Relaxed structures from a DFT study of anatase TiO2 with 1 Pb for Ti and 2 Ta for Ti in 8 formula units; lowest arrangement found, stress-free

They can include metastable forms, forms that only their symmetry keeps from distorting, and reference structures, such as a clean host or a free molecule. Many lattices were held, and may come from another functional. Learned potentials proposed many of the starting structures, and made any amorphous part.

A crystal, started in the anatase structure (16 O, 1 Pb, 2 Ta and 5 Ti atoms), loosely relaxed in PBEsol with the lattice free:
24
Lattice="3.8218 3.8002 -0.0037 3.8126 -3.7909 0.0325 -0.0374 0.0478 -10.5836" pbc="T T T"
Ta 3.788 -0.055 -10.392
Ti 3.809 3.752 -10.427
O 3.859 -1.983 -9.893
O 3.669 1.845 -9.928
O 3.63 -0.046 -8.369
O 3.867 3.743 -8.376
Ti 3.68 -1.995 -7.911
Ti 3.724 1.871 -7.937
O 5.653 1.735 -7.57
O 5.652 -1.794 -7.529
O 3.745 1.88 -5.957
O 3.719 -1.904 -5.936
O 1.801 -0.022 -5.717
Ta 5.64 -1.841 -5.47
Ti 1.818 -1.743 -5.517
O 5.637 0.031 -5.1
O 1.864 1.472 -3.599
O 1.836 -1.369 -3.496
Pb 5.748 0.117 -2.711
Ti 1.874 0.046 -2.36
O 3.988 -3.416 -1.658
O 3.632 0.322 -1.744
O 1.894 -0.437 -0.233
O 5.726 -0.145 -0.106

A crystal, started in the anatase structure (16 O, 1 Pb, 2 Ta and 5 Ti atoms), loosely relaxed in PBEsol with the lattice free:
24
Lattice="3.8323 3.8256 0.0128 3.8066 -3.7997 0.023 -0.0508 0.0166 -10.5007" pbc="T T T"
O 3.704 -2.379 -9.674
O 3.684 2.37 -9.603
O 3.671 -0.008 -8.086
Ta 3.756 -1.978 -7.68
Ta 3.762 1.926 -7.72
O 0.248 -0.012 -7.504
O 5.681 -1.707 -7.254
O 5.692 1.726 -7.271
O 3.738 -1.747 -5.648
O 3.757 1.822 -5.648
Ti 1.834 -1.84 -5.158
Ti 5.693 -1.81 -5.138
O 1.722 0.034 -4.864
O 5.751 0.045 -4.817
O 5.735 -1.852 -3.262
O 5.544 1.967 -3.278
Ti 1.7 0.031 -2.836
Ti 5.519 0.033 -2.8
O 3.732 0.07 -2.549
O 3.735 -3.426 -2.401
O 1.628 -0.446 -0.955
O 5.823 -0.36 -0.934
Ti 7.553 -0.007 -0.367
Pb 3.705 -0.018 -0.061

A crystal, started in the anatase structure (PbTa2Ti5O16), relaxed in PBEsol with the lattice free:
{"group": "P2", "cell": {"a": 5.391, "b": 5.39, "c": 10.802, "beta": 90.92}, "sites": [["O", "2e", 0.0039, 0.7491, 0.1843], ["O", "2e", 0.0087, 0.2493, 0.2175], ["O", "2e", 0.2001, 0.4436, 0.5941], ["O", "2e", 0.2017, 0.0416, 0.4101], ["O", "2e", 0.2534, 0.9912, 0.0352], ["O", "2e", 0.2553, 0.5014, 0.9632], ["O", "2e", 0.4958, 0.7505, 0.733], ["O", "2e", 0.4962, 0.2426, 0.8159], ["Pb", "1d", 0.5, 0.7499, 0.5], ["Ta", "2e", 0.2577, 0.5076, 0.7753], ["Ti", "1a", 0, 0.7446, 0], ["Ti", "1b", 0, 0.2381, 0.5], ["Ti", "1c", 0.5, 0.2265, 0], ["Ti", "2e", 0.2331, 0.0173, 0.225]]}

A crystal, started in the anatase structure (PbTa2Ti5O16), relaxed in r2SCAN+rVV10 with the lattice free:
{"group": "P2", "cell": {"a": 5.386, "b": 5.372, "c": 10.823, "beta": 91.91}, "sites": [["O", "2e", 0.0004, 0.7624, 0.1841], ["O", "2e", 0.0328, 0.2685, 0.2184], ["O", "2e", 0.1986, 0.4338, 0.5949], ["O", "2e", 0.2022, 0.0307, 0.4105], ["O", "2e", 0.254, 0.503, 0.9635], ["O", "2e", 0.2548, 0.9933, 0.0365], ["O", "2e", 0.4799, 0.2363, 0.8159], ["O", "2e", 0.4911, 0.7484, 0.7335], ["Pb", "1d", 0.5, 0.7344, 0.5], ["Ta", "2e", 0.2497, 0.5086, 0.7754], ["Ti", "1a", 0, 0.7492, 0], ["Ti", "1b", 0, 0.2258, 0.5], ["Ti", "1c", 0.5, 0.2291, 0], ["Ti", "2e", 0.2413, 0.0198, 0.2258]]}

A crystal, started in the anatase structure (PbTa2Ti5O16), relaxed in LDA with the lattice free:
{"group": "P2", "cell": {"a": 5.318, "b": 5.291, "c": 10.799, "beta": 92.75}, "sites": [["O", "2e", 0.0007, 0.7777, 0.8169], ["O", "2e", 0.0614, 0.2898, 0.226], ["O", "2e", 0.1995, 0.0126, 0.4097], ["O", "2e", 0.2032, 0.4185, 0.5939], ["O", "2e", 0.2511, 0.5062, 0.9623], ["O", "2e", 0.2565, 0.9987, 0.0396], ["O", "2e", 0.4635, 0.2316, 0.8169], ["O", "2e", 0.4818, 0.7519, 0.7301], ["Pb", "1d", 0.5, 0.7175, 0.5], ["Ta", "2e", 0.2354, 0.5068, 0.7736], ["Ti", "1a", 0, 0.7597, 0], ["Ti", "1b", 0, 0.2088, 0.5], ["Ti", "1c", 0.5, 0.2395, 0], ["Ti", "2e", 0.256, 0.0172, 0.2279]]}
